Relaxed structures: P41212 SiO2(001) on Ia-3 Sc2O3(100)

4 cells of SiO2(001) on 1 of Sc2O3(100), with [010] along [001]; the film is strained by −0.7% and −0.7% in the plane and −0.2% along its normal. The learned potential PET-MAD placed the film on the substrate, for up to three pairs of terminations. DFT then relaxed up to 6 Å on each side of the interface, with the rest of the substrate held and the rest of the film rigid, and the same atoms of each slab alone.

The interface (O184Sc64Si44), relaxed in r2SCAN+rVV10:
292
Lattice="9.8413 0 0 0 9.8413 0 0 0 53.76" pbc="T T F"
O 8.388 6.138 6.606
Sc 4.569 7.184 7.797
Sc 9.37 7.322 7.769
Sc 7.641 4.934 7.984
Sc 2.415 0.118 8.125
O 1.343 8.156 8.318
O 3.66 1.528 8.612
O 6.145 6.564 8.588
O 8.879 3.501 8.674
O 3.496 5.941 8.707
O 6.584 0.968 8.804
O 3.908 8.7 8.822
O 8.446 8.693 8.768
O 6.215 3.91 9.066
O 1.175 1.056 9.223
O 8.749 6.106 9.263
Sc 5.095 0.454 9.817
Sc 7.415 2.397 9.778
Sc 5.031 5.153 10.009
Sc 2.434 7.289 9.998
Sc 2.573 2.319 10.107
Sc 7.355 7.495 10.07
Sc 9.763 9.535 10.058
Sc 9.694 4.529 10.167
O 1.097 6.072 10.921
O 5.934 8.697 10.95
O 8.801 1.177 10.983
O 3.891 3.724 10.95
O 1.532 8.728 11.229
O 3.427 1.044 11.318
O 1.197 3.401 11.278
O 6.449 6.015 11.301
O 6.106 1.559 11.379
O 8.313 3.835 11.364
O 3.746 6.428 11.372
O 8.649 8.365 11.463
Sc 7.33 0.061 12.113
Sc 2.495 4.914 12.1
Sc 5.262 7.389 12.445
Sc 4.619 2.433 12.463
Sc 9.478 2.442 12.466
Sc 0.35 7.385 12.463
Sc 7.369 4.925 12.823
Sc 2.473 9.826 12.8
O 1.17 1.522 13.516
O 6.091 3.399 13.516
O 8.671 6.442 13.516
O 3.75 8.32 13.516
O 8.32 1.066 13.621
O 3.399 3.855 13.621
O 1.522 5.987 13.621
O 6.442 8.775 13.621
O 3.855 1.17 13.972
O 8.775 3.75 13.972
O 5.987 6.091 13.972
O 1.066 8.671 13.972
Sc 0 0.351 14.911
Sc 2.46 2.46 14.911
Sc 7.381 2.46 14.911
Sc 4.921 4.57 14.911
Sc 0 5.272 14.911
Sc 2.46 7.381 14.911
Sc 7.381 7.381 14.911
Sc 4.921 9.49 14.911
O 5.987 1.17 15.85
O 1.066 3.75 15.85
O 3.855 6.091 15.85
O 8.775 8.671 15.85
O 1.522 1.066 16.201
O 6.442 3.855 16.201
O 8.32 5.987 16.201
O 3.399 8.775 16.201
O 8.671 1.522 16.305
O 3.75 3.399 16.305
O 1.17 6.442 16.305
O 6.091 8.32 16.305
Sc 7.381 0 17.02
Sc 2.46 4.921 17.02
Sc 0.351 2.46 17.371
Sc 5.272 2.46 17.371
Sc 4.57 7.381 17.371
Sc 9.49 7.381 17.371
Sc 2.46 0 17.722
Sc 7.381 4.921 17.722
O 3.75 1.522 18.437
O 8.671 3.399 18.437
O 6.091 6.442 18.437
O 1.17 8.32 18.437
O 6.442 1.066 18.541
O 1.522 3.855 18.541
O 3.399 5.987 18.541
O 8.32 8.775 18.541
O 1.066 1.17 18.893
O 5.987 3.75 18.893
O 8.775 6.091 18.893
O 3.855 8.671 18.893
Sc 4.921 0.351 19.831
Sc 2.46 2.46 19.831
Sc 7.381 2.46 19.831
Sc 0 4.57 19.831
Sc 4.921 5.272 19.831
Sc 2.46 7.381 19.831
Sc 7.381 7.381 19.831
Sc 0 9.49 19.831
O 8.775 1.17 20.77
O 3.855 3.75 20.77
O 1.066 6.091 20.77
O 5.987 8.671 20.77
O 3.399 1.066 21.122
O 8.32 3.855 21.122
O 6.442 5.987 21.122
O 1.522 8.775 21.122
O 6.091 1.522 21.226
O 1.17 3.399 21.226
O 3.75 6.442 21.226
O 8.671 8.32 21.226
Sc 7.37 0.018 21.937
Sc 2.47 4.918 21.922
Sc 4.575 2.449 22.288
Sc 9.489 2.457 22.285
Sc 0.366 7.405 22.294
Sc 5.224 7.411 22.289
Sc 7.373 4.932 22.64
Sc 2.495 9.795 22.648
O 1.184 1.496 23.312
O 6.104 3.411 23.345
O 3.39 3.828 23.43
O 1.527 5.991 23.408
O 3.733 8.298 23.424
O 6.398 8.818 23.414
O 8.3 1.108 23.474
O 8.673 6.429 23.466
O 3.897 1.151 23.812
O 8.779 3.766 23.835
O 5.976 6.115 23.765
O 1.061 8.681 23.784
Sc 0.144 5.318 24.614
Sc 7.283 7.541 24.623
Sc 0.03 0.338 24.732
Sc 2.498 2.362 24.675
Sc 7.394 2.521 24.746
Sc 4.891 4.649 24.697
Sc 2.435 7.499 24.969
Sc 4.789 9.414 24.964
O 8.688 8.738 25.487
O 1.091 3.75 25.615
O 3.688 5.966 25.61
O 5.982 1.165 25.934
O 1.446 1.161 26.029
O 6.402 3.911 26.011
O 3.734 3.324 26.063
O 1.06 6.336 26.108
O 6.158 8.292 26.068
O 3.312 8.845 26.078
O 8.661 1.607 26.199
Sc 2.387 4.957 26.641
Sc 7.43 9.687 26.644
Sc 0.44 2.47 26.979
Sc 5.274 2.705 27
O 2.025 3.704 28.329
O 8.992 3.404 28.489
O 7.51 9.145 28.582
O 4.643 3.123 28.942
Si 3.118 3.221 29.392
Si 8.144 3.126 29.714
Si 6.964 8.287 29.74
O 5.264 8.265 29.786
O 7.445 6.739 29.908
O 2.615 1.752 29.966
O 3.081 6.652 29.989
Si 3.735 8.088 29.97
O 7.851 1.655 30.207
O 7.623 4.215 30.731
O 2.83 9.149 30.69
O 2.941 4.16 30.772
Si 2.424 0.824 31.219
Si 2.604 5.635 31.224
Si 7.374 5.76 31.175
O 7.404 8.996 31.16
Si 7.351 0.729 31.451
O 1.06 5.915 31.62
O 0.887 0.834 31.735
O 5.81 1.099 31.722
O 5.882 5.831 31.774
O 8.418 6.09 32.357
O 3.336 1.128 32.525
O 3.43 6.071 32.552
O 8.29 1.098 32.709
Si 0.094 6.272 32.875
Si 0.02 1.304 33.022
Si 4.862 1.371 32.987
Si 4.962 6.246 33.02
O 0.275 2.854 33.394
O 5.082 2.908 33.419
O 0.284 7.799 33.382
O 5.173 7.802 33.393
O 5.258 0.416 34.234
O 0.372 5.317 34.16
O 0.403 0.431 34.316
O 5.309 5.359 34.315
Si 0.599 3.8 34.676
Si 5.52 3.8 34.676
Si 0.599 8.72 34.676
Si 5.52 8.72 34.676
O 2.135 3.579 35.11
O 7.056 3.579 35.11
O 2.135 8.499 35.11
O 7.056 8.499 35.11
O 4.595 3.446 35.95
O 9.516 3.446 35.95
O 4.595 8.366 35.95
O 9.516 8.366 35.95
Si 3.058 3.229 36.384
Si 7.979 3.229 36.384
Si 3.058 8.149 36.384
Si 7.979 8.149 36.384
O 2.841 1.692 36.818
O 7.761 1.692 36.818
O 2.841 6.613 36.818
O 7.761 6.613 36.818
O 2.701 4.153 37.658
O 7.622 4.153 37.658
O 2.701 9.073 37.658
O 7.622 9.073 37.658
Si 2.49 0.77 38.094
Si 7.411 0.77 38.094
Si 2.49 5.69 38.094
Si 7.411 5.69 38.094
O 0.955 0.993 38.528
O 5.875 0.993 38.528
O 0.955 5.914 38.528
O 5.875 5.914 38.528
O 3.415 1.124 39.368
O 8.336 1.124 39.368
O 3.415 6.045 39.368
O 8.336 6.045 39.368
Si 0.031 1.34 39.804
Si 4.952 1.34 39.804
Si 0.031 6.261 39.804
Si 4.952 6.261 39.804
O 0.247 2.876 40.24
O 5.167 2.876 40.24
O 0.247 7.797 40.24
O 5.167 7.797 40.24
O 0.39 0.416 41.077
O 5.31 0.416 41.077
O 0.39 5.337 41.077
O 5.31 5.337 41.077
Si 0.599 3.8 41.515
Si 5.52 3.8 41.515
Si 0.599 8.72 41.515
Si 5.52 8.72 41.515
O 2.135 3.579 41.949
O 7.056 3.579 41.949
O 2.135 8.499 41.949
O 7.056 8.499 41.949
O 4.601 3.441 42.795
O 9.522 3.441 42.795
O 4.601 8.362 42.795
O 9.522 8.362 42.795
Si 3.059 3.22 43.219
Si 7.98 3.22 43.219
Si 3.059 8.141 43.219
Si 7.98 8.141 43.219
O 2.846 1.677 43.641
O 7.767 1.677 43.641
O 2.846 6.598 43.641
O 7.767 6.598 43.641
O 2.719 4.136 44.504
O 7.639 4.136 44.504
O 2.719 9.057 44.504
O 7.639 9.057 44.504
Si 2.505 0.754 44.929
Si 7.426 0.754 44.929
Si 2.505 5.674 44.929
Si 7.426 5.674 44.929
O 0.96 0.953 45.358
O 5.881 0.953 45.358
O 0.96 5.873 45.358
O 5.881 5.873 45.358
O 3.458 1.187 46.163
O 8.379 1.187 46.163
O 3.458 6.107 46.163
O 8.379 6.107 46.163
Si 0.006 1.81 46.324
Si 4.926 1.81 46.324
Si 0.006 6.731 46.324
Si 4.926 6.731 46.324
O 0.383 3.064 47.079
O 5.304 3.064 47.079
O 0.383 7.985 47.079
O 5.304 7.985 47.079
